Relaxed surfaces of TaFe4Al2 (R-3m)

Miller indices refer to the conventional cell with roughly a = 4.1 Å, c = 17.8 Å. A slab's termination, or an adsorbate's site, needn't be the most stable one. Unless it was free, the lattice is the bulk crystal's, which may come from another functional.

A (10-17) slab (20 Al, 40 Fe and 10 Ta atoms), relaxed in r2SCAN:
70
Lattice="8.3451 0 0 -1.9734 10.4243 0 0 0 23.468" pbc="T T F"
Al 1.913 4.264 7.405
Al 6.086 4.264 7.405
Fe -0.14 8.733 7.48
Fe 4.032 8.733 7.48
Al 1.955 10.215 7.52
Al 6.128 10.215 7.52
Fe 1.844 1.378 7.561
Fe 6.017 1.378 7.561
Fe -0.189 5.663 7.582
Fe 3.983 5.663 7.582
Ta 1.945 7.236 7.578
Ta 6.118 7.236 7.578
Fe -0.151 2.762 7.776
Fe 4.021 2.762 7.776
Fe -0.218 1.278 9.615
Fe 3.954 1.278 9.615
Fe -0.186 4.334 9.599
Fe 3.986 4.334 9.599
Al -0.129 7.253 9.624
Al 4.044 7.253 9.624
Fe 1.953 8.658 9.608
Fe 6.126 8.658 9.608
Ta -0.125 10.197 9.613
Ta 4.047 10.197 9.613
Al 1.872 2.757 9.693
Al 6.045 2.757 9.693
Fe 1.958 5.683 9.711
Fe 6.13 5.683 9.711
Fe 1.879 7.256 11.632
Fe 6.051 7.256 11.632
Fe 1.841 1.207 11.736
Fe 6.014 1.207 11.736
Ta -0.236 2.728 11.734
Ta 3.937 2.728 11.734
Fe 1.86 4.25 11.732
Fe 6.032 4.25 11.732
Al 1.96 10.199 11.666
Al 6.132 10.199 11.666
Al -0.232 5.681 11.802
Al 3.94 5.681 11.802
Fe -0.151 8.625 11.836
Fe 4.021 8.625 11.836
Al 1.828 2.699 13.775
Al 6.001 2.699 13.775
Al 1.856 8.628 13.844
Al 6.029 8.628 13.844
Fe -0.23 10.198 13.757
Fe 3.942 10.198 13.757
Fe 3.887 1.123 13.869
Fe 8.06 1.123 13.869
Fe -0.254 4.179 13.853
Fe 3.919 4.179 13.853
Ta 1.853 5.684 13.855
Ta 6.025 5.684 13.855
Fe -0.226 7.223 13.86
Fe 3.947 7.223 13.86
Fe -0.32 2.694 15.692
Fe 3.852 2.694 15.692
Fe 1.857 4.078 15.907
Fe 6.029 4.078 15.907
Al -0.228 5.666 15.948
Al 3.945 5.666 15.948
Ta -0.218 8.645 15.89
Ta 3.955 8.645 15.89
Fe 1.917 10.218 15.886
Fe 6.089 10.218 15.886
Fe 1.868 7.148 15.988
Fe 6.04 7.148 15.988
Al 1.787 1.193 16.063
Al 5.96 1.193 16.063

A (0001) slab (8 Al, 16 Fe and 4 Ta atoms), relaxed in r2SCAN with the first 12 atoms held:
28
Lattice="4.1738 0 0 0 7.2263 0 0 0 25.9408" pbc="T T F"
Al 0 2.683 10.796
Al 2.087 6.296 10.796
Fe 2.087 1.508 11.824
Fe 0 5.121 11.824
Fe 0 0.365 12.456
Fe 2.087 3.978 12.456
Al 0 2.804 13.484
Al 2.087 6.417 13.484
Fe 2.087 1.594 14.264
Fe 0 5.207 14.264
Ta 0 0.401 15.157
Ta 2.087 4.014 15.157
Al 0 0.274 7.529
Al 2.087 3.887 7.529
Fe 0 2.68 8.249
Fe 2.087 6.293 8.249
Ta 2.087 1.454 9.03
Ta 0 5.067 9.03
Fe 0 0.276 10.045
Fe 2.087 3.89 10.045
Fe 0 2.811 16.039
Fe 2.087 6.425 16.039
Al 2.087 1.631 16.925
Al 0 5.244 16.925
Fe 0 0.453 17.701
Fe 2.087 4.066 17.701
Fe 0 2.924 18.345
Fe 2.087 6.538 18.345

A (11-20) slab (12 Al, 24 Fe and 6 Ta atoms), relaxed in r2SCAN:
42
Lattice="6.5482 0 0 -2.8059 6.6594 0 0 0 25.3345" pbc="T T F"
Fe 4.784 1.919 7.381
Al 0.651 2.844 7.428
Al 3.09 3.815 7.428
Fe -1.043 4.74 7.381
Ta 6.547 0 7.531
Fe 2.516 1.016 7.524
Fe 1.225 5.644 7.525
Fe 0.355 1.421 9.522
Fe 2.647 2.323 9.547
Ta -1.403 3.33 9.51
Fe 1.094 4.337 9.547
Fe 3.386 5.239 9.522
Al 4.53 0.478 9.552
Al -0.788 6.181 9.551
Ta 0 0 11.626
Fe 2.505 1.015 11.631
Fe 4.788 1.896 11.612
Al 0.61 2.855 11.628
Al 3.132 3.804 11.628
Fe -1.045 4.763 11.612
Fe 1.237 5.644 11.631
Al 4.536 0.475 13.707
Fe 0.358 1.434 13.723
Fe 2.64 2.314 13.704
Ta -1.403 3.33 13.709
Fe 1.102 4.345 13.704
Fe 3.385 5.226 13.723
Al -0.793 6.185 13.706
Ta 0 0 15.824
Fe 2.498 1.007 15.787
Fe 4.79 1.909 15.813
Al 0.615 2.851 15.783
Al 3.128 3.808 15.783
Fe -1.047 4.75 15.813
Fe 1.245 5.652 15.788
Fe 2.629 2.314 17.81
Ta -1.402 3.33 17.804
Fe 1.114 4.345 17.81
Al 4.494 0.486 17.907
Al -0.751 6.174 17.907
Fe 0.361 1.41 17.954
Fe 3.382 5.249 17.954

A (1 0 -1 10) slab (16 Al, 32 Fe and 8 Ta atoms, net moment 0.3 μB), relaxed in r2SCAN with the first 21 atoms held:
56
Lattice="4.1738 0 0 0 13.3516 0 0 0 27.578" pbc="T T F"
Fe 0 7.742 11.381
Al 2.087 6.311 11.529
Fe 0 4.799 11.915
Fe 2.087 3.493 11.963
Al 0 1.981 12.349
Fe 2.087 0.549 12.497
Ta 0 12.433 12.755
Fe 2.087 10.966 13.014
Al 0 9.534 13.162
Fe 2.087 8.022 13.548
Fe 0 6.716 13.596
Al 2.087 5.204 13.982
Fe 0 3.772 14.13
Ta 2.087 2.305 14.389
Fe 0 0.837 14.647
Al 2.087 12.757 14.795
Fe 2.087 9.939 15.229
Fe 0 11.245 15.181
Al 0 8.427 15.615
Fe 2.087 6.995 15.763
Ta 0 5.528 16.022
Al 2.087 5.573 7.501
Fe 0 4.174 7.571
Ta 2.087 2.693 7.923
Fe 0 1.193 8.157
Al 2.087 13.133 8.227
Fe 2.087 10.425 8.804
Fe 0 11.717 8.762
Al 0 8.959 9.036
Fe 2.087 7.499 9.172
Ta 0 6.011 9.401
Fe 2.087 4.477 9.744
Al 0 3.08 9.903
Fe 2.087 1.574 10.275
Fe 0 0.274 10.371
Al 2.087 12.129 10.733
Fe 0 10.691 10.896
Ta 2.087 9.214 11.117
Fe 2.087 4.056 16.285
Al 0 2.6 16.416
Fe 2.087 1.093 16.784
Fe 0 13.153 16.876
Al 2.087 11.665 17.253
Fe 0 10.261 17.426
Ta 2.087 8.78 17.65
Fe 0 7.295 17.869
Al 2.087 5.791 18.175
Fe 0 4.291 18.344
Fe 2.087 2.995 18.412
Al 0 1.577 18.92
Fe 2.087 0.175 19.015
Ta 0 11.999 19.236
Fe 2.087 10.513 19.586
Al 0 9.092 19.747
Fe 2.087 7.681 19.926
Fe 0 6.36 19.961
